Relaxed surfaces of Al3Ag7 (Pmmn)

Miller indices refer to the conventional cell with roughly a = 14.3 Å, b = 4.6 Å, c = 5.0 Å. A slab's termination, or an adsorbate's site, needn't be the most stable one. Unless it was free, the lattice is the bulk crystal's, which may come from another functional.

A (010) slab (42 Ag and 18 Al atoms), relaxed in r2SCAN:
60
Lattice="4.979 0 0 0 14.3606 0 0 0 25.9541" pbc="T T F"
Al 2.071 0.694 7.119
Ag 4.592 2.113 7.148
Ag 4.592 5.067 7.148
Al 2.071 6.486 7.119
Ag 4.503 7.913 7.107
Ag 2.041 9.323 7.139
Ag 2.041 12.218 7.139
Ag 4.503 13.628 7.107
Ag 2.079 3.59 7.172
Al 4.523 10.77 7.185
Ag 0.513 0.661 9.493
Ag 2.922 2.1 9.498
Al 0.372 3.59 9.454
Ag 2.922 5.081 9.498
Ag 0.513 6.52 9.493
Al 2.928 7.912 9.467
Ag 0.369 9.356 9.503
Ag 2.899 10.77 9.536
Ag 0.369 12.185 9.503
Al 2.928 13.629 9.467
Al 2.047 0.736 11.816
Ag 4.612 2.168 11.799
Ag 2.079 3.59 11.816
Ag 4.612 5.012 11.799
Al 2.047 6.445 11.816
Ag 4.461 7.859 11.818
Ag 2.037 9.278 11.828
Al 4.598 10.77 11.829
Ag 2.037 12.263 11.828
Ag 4.461 13.681 11.818
Ag 0.518 0.679 14.136
Ag 2.942 2.098 14.126
Al 0.381 3.59 14.125
Ag 2.942 5.083 14.126
Ag 0.518 6.501 14.136
Al 2.932 7.916 14.138
Ag 2.9 10.77 14.138
Al 2.932 13.625 14.138
Ag 0.367 9.348 14.155
Ag 0.367 12.193 14.155
Ag 2.08 3.59 16.418
Al 2.051 0.732 16.487
Ag 4.611 2.175 16.451
Ag 4.611 5.005 16.451
Al 2.051 6.449 16.487
Ag 4.466 7.841 16.461
Ag 2.057 9.28 16.456
Al 4.607 10.77 16.5
Ag 2.057 12.261 16.456
Ag 4.466 13.7 16.461
Ag 0.476 0.733 18.847
Ag 2.938 2.143 18.815
Al 0.456 3.59 18.77
Ag 2.938 5.038 18.815
Ag 0.476 6.448 18.847
Al 2.908 7.874 18.835
Ag 0.387 9.293 18.806
Ag 2.9 10.77 18.782
Ag 0.387 12.248 18.806
Al 2.908 13.667 18.835

A (501) slab (70 Ag and 30 Al atoms), relaxed in r2SCAN:
100
Lattice="4.6216 0 0 0 28.7402 0 0 0 25.2476" pbc="T T F"
Ag 1.155 0.011 7.273
Ag 1.155 22.988 7.282
Ag 1.155 25.898 7.287
Ag 1.155 5.768 7.38
Ag 1.155 14.401 7.429
Ag 1.155 17.395 7.384
Al 1.155 2.87 7.467
Ag 1.155 8.574 7.499
Al 1.155 11.505 7.521
Al 1.155 20.16 7.525
Ag 3.466 1.454 7.942
Ag 3.466 4.275 7.891
Al 3.466 7.14 7.908
Ag 3.466 10.088 7.89
Ag 3.466 21.427 7.896
Al 3.466 27.369 7.916
Ag 3.466 12.879 7.973
Ag 3.466 15.924 8.021
Al 3.466 18.673 7.994
Ag 3.466 24.435 8.048
Al 1.155 15.814 9.73
Al 1.155 24.499 9.652
Ag 1.155 27.3 9.721
Ag 1.155 1.44 9.789
Ag 1.155 4.291 9.793
Al 1.155 7.149 9.819
Ag 1.155 21.688 9.81
Ag 1.155 10.12 9.889
Ag 1.155 12.932 9.909
Ag 1.155 18.727 9.891
Ag 3.466 8.555 10.392
Al 3.466 2.895 10.478
Ag 3.466 5.764 10.501
Al 3.466 11.499 10.471
Ag 3.466 14.434 10.502
Ag 3.466 20.182 10.521
Ag 3.466 25.814 10.51
Ag 3.466 17.247 10.562
Al 3.466 23.05 10.55
Ag 3.466 28.691 10.552
Al 1.155 0.014 12.191
Ag 1.155 2.835 12.212
Ag 1.155 8.552 12.228
Al 1.155 20.13 12.248
Ag 1.155 23.095 12.212
Ag 1.155 5.744 12.288
Al 1.155 11.504 12.288
Ag 1.155 14.456 12.321
Ag 1.155 25.988 12.256
Ag 1.155 17.254 12.365
Ag 3.466 10.074 12.882
Ag 3.466 12.872 12.926
Ag 3.466 1.34 12.991
Ag 3.466 4.233 13.035
Al 3.466 7.198 12.999
Al 3.466 15.824 12.96
Ag 3.466 18.776 13.02
Ag 3.466 21.584 12.96
Ag 3.466 24.493 13.036
Al 3.466 27.314 13.057
Ag 1.155 1.514 14.738
Al 1.155 4.278 14.697
Ag 1.155 7.146 14.726
Ag 1.155 10.081 14.685
Ag 1.155 12.894 14.746
Ag 1.155 21.564 14.747
Ag 1.155 27.377 14.696
Al 1.155 15.829 14.777
Al 1.155 24.433 14.77
Ag 1.155 18.773 14.855
Ag 3.466 14.395 15.339
Ag 3.466 5.64 15.438
Ag 3.466 8.601 15.357
Ag 3.466 17.208 15.359
Al 3.466 20.179 15.429
Ag 3.466 0.028 15.526
Al 3.466 11.513 15.517
Ag 3.466 23.037 15.455
Ag 3.466 25.888 15.458
Al 3.466 2.829 15.595
Ag 1.155 2.893 17.2
Ag 1.155 11.404 17.227
Al 1.155 8.655 17.254
Ag 1.155 14.449 17.274
Al 1.155 20.188 17.339
Ag 1.155 25.874 17.306
Al 1.155 28.699 17.331
Ag 1.155 5.901 17.352
Ag 1.155 17.24 17.357
Ag 1.155 23.053 17.357
Al 3.466 7.168 17.723
Al 3.466 15.822 17.726
Ag 3.466 18.754 17.749
Ag 3.466 12.927 17.819
Al 3.466 24.458 17.781
Ag 3.466 9.933 17.864
Ag 3.466 21.56 17.868
Ag 3.466 1.43 17.961
Ag 3.466 4.34 17.965
Ag 3.466 27.317 17.975

A (001) slab (42 Ag and 18 Al atoms), relaxed in r2SCAN with the first 20 atoms held:
60
Lattice="4.6216 0 0 0 14.3606 0 0 0 27.795" pbc="T T F"
Ag 3.466 2.107 12.183
Ag 3.466 5.074 12.183
Al 3.466 7.913 12.179
Ag 3.466 10.77 12.19
Al 3.466 13.627 12.179
Ag 1.155 3.59 13.044
Al 1.155 0.733 13.055
Al 1.155 6.447 13.055
Ag 1.155 9.287 13.05
Ag 1.155 12.254 13.05
Ag 3.466 0.682 14.597
Ag 3.466 6.499 14.597
Al 3.466 3.59 14.729
Ag 3.466 9.351 14.729
Ag 3.466 12.189 14.729
Ag 1.155 2.171 15.484
Ag 1.155 5.009 15.484
Al 1.155 10.77 15.484
Ag 1.155 7.862 15.616
Ag 1.155 13.679 15.616
Ag 3.466 2.074 7.305
Ag 3.466 5.106 7.305
Ag 3.466 10.77 7.26
Al 3.466 7.951 7.442
Al 3.466 13.59 7.442
Ag 1.155 3.59 7.91
Al 1.155 0.777 7.955
Al 1.155 6.403 7.955
Ag 1.155 9.197 7.953
Ag 1.155 12.344 7.953
Ag 3.466 0.688 9.747
Al 3.466 3.59 9.706
Ag 3.466 6.492 9.747
Ag 3.466 9.36 9.772
Ag 3.466 12.181 9.772
Ag 1.155 2.185 10.468
Ag 1.155 4.996 10.468
Al 1.155 10.77 10.474
Ag 1.155 7.879 10.596
Ag 1.155 13.662 10.596
Ag 3.466 2.107 17.162
Ag 3.466 5.074 17.162
Al 3.466 7.902 17.187
Ag 3.466 10.77 17.173
Al 3.466 13.639 17.187
Ag 1.155 3.59 17.994
Ag 1.155 9.3 17.978
Ag 1.155 12.241 17.978
Al 1.155 0.745 18.056
Al 1.155 6.435 18.056
Ag 3.466 0.733 19.642
Ag 3.466 6.448 19.642
Al 3.466 3.59 19.811
Ag 3.466 9.383 19.801
Ag 3.466 12.158 19.801
Al 1.155 10.77 20.304
Ag 1.155 2.164 20.428
Ag 1.155 5.017 20.428
Ag 1.155 7.906 20.472
Ag 1.155 13.635 20.472

A (100) slab (14 Ag and 6 Al atoms), relaxed in r2SCAN with the first 8 atoms held:
20
Lattice="4.6216 0 0 0 4.979 0 0 0 27.387" pbc="T T F"
Ag 1.155 2.916 11.523
Al 3.466 4.601 11.523
Ag 1.155 0.378 12.942
Ag 3.466 2.056 13.007
Al 1.155 2.927 14.38
Ag 3.466 4.469 14.432
Ag 1.155 0.51 15.795
Al 3.466 2.052 15.847
Ag 1.155 0.581 7.267
Al 3.466 1.816 7.415
Ag 3.466 4.337 8.454
Al 1.155 2.924 8.602
Ag 1.155 0.353 10.074
Ag 3.466 2.011 10.126
Ag 1.155 2.939 17.163
Ag 3.466 4.6 17.273
Ag 3.466 2.037 18.715
Al 1.155 0.332 18.877
Ag 1.155 2.893 20.074
Ag 3.466 4.564 20.126

A (301) slab (42 Ag and 18 Al atoms), relaxed in r2SCAN:
60
Lattice="4.6216 0 0 0 20.7207 0 0 0 25.886" pbc="T T F"
Ag 1.155 15.373 7.362
Ag 3.466 13.818 7.772
Ag 1.155 18.143 7.963
Al 3.466 16.61 8.234
Ag 1.155 10.67 8.691
Al 1.155 0.122 8.792
Ag 3.466 9.092 9.044
Ag 3.466 19.356 8.955
Al 1.155 13.368 9.212
Ag 1.155 2.953 9.408
Ag 3.466 1.383 9.555
Al 3.466 11.724 9.641
Ag 1.155 16.127 10.032
Ag 1.155 5.66 10.081
Al 3.466 4.156 10.285
Al 1.155 8.458 10.41
Ag 3.466 14.493 10.448
Ag 1.155 18.92 10.756
Ag 3.466 6.962 10.94
Ag 3.466 17.293 11.116
Ag 1.155 0.976 11.39
Ag 1.155 11.344 11.402
Al 3.466 20.186 11.73
Ag 3.466 9.677 11.775
Al 1.155 3.824 12.11
Ag 1.155 14.161 12.083
Ag 3.466 2.278 12.445
Ag 3.466 12.516 12.435
Al 1.155 16.957 12.714
Ag 1.155 6.61 12.803
Ag 3.466 4.973 13.083
Al 3.466 15.346 13.172
Ag 1.155 9.305 13.442
Ag 1.155 19.788 13.451
Al 3.466 7.759 13.776
Ag 3.466 18.143 13.803
Ag 1.155 1.906 14.111
Al 1.155 12.118 14.156
Ag 3.466 0.239 14.484
Ag 3.466 10.607 14.496
Ag 1.155 15.011 14.77
Ag 1.155 4.621 14.946
Ag 3.466 13.384 15.13
Ag 1.155 17.811 15.438
Al 3.466 3.125 15.476
Al 1.155 7.427 15.601
Ag 3.466 5.923 15.805
Ag 3.466 16.176 15.854
Al 1.155 20.58 16.245
Ag 1.155 10.2 16.331
Ag 3.466 8.63 16.478
Al 3.466 18.936 16.674
Ag 1.155 2.491 16.842
Ag 1.155 12.948 16.931
Al 3.466 11.461 17.094
Ag 3.466 0.913 17.195
Al 1.155 15.694 17.652
Ag 3.466 14.161 17.923
Ag 1.155 18.486 18.114
Ag 3.466 16.93 18.524
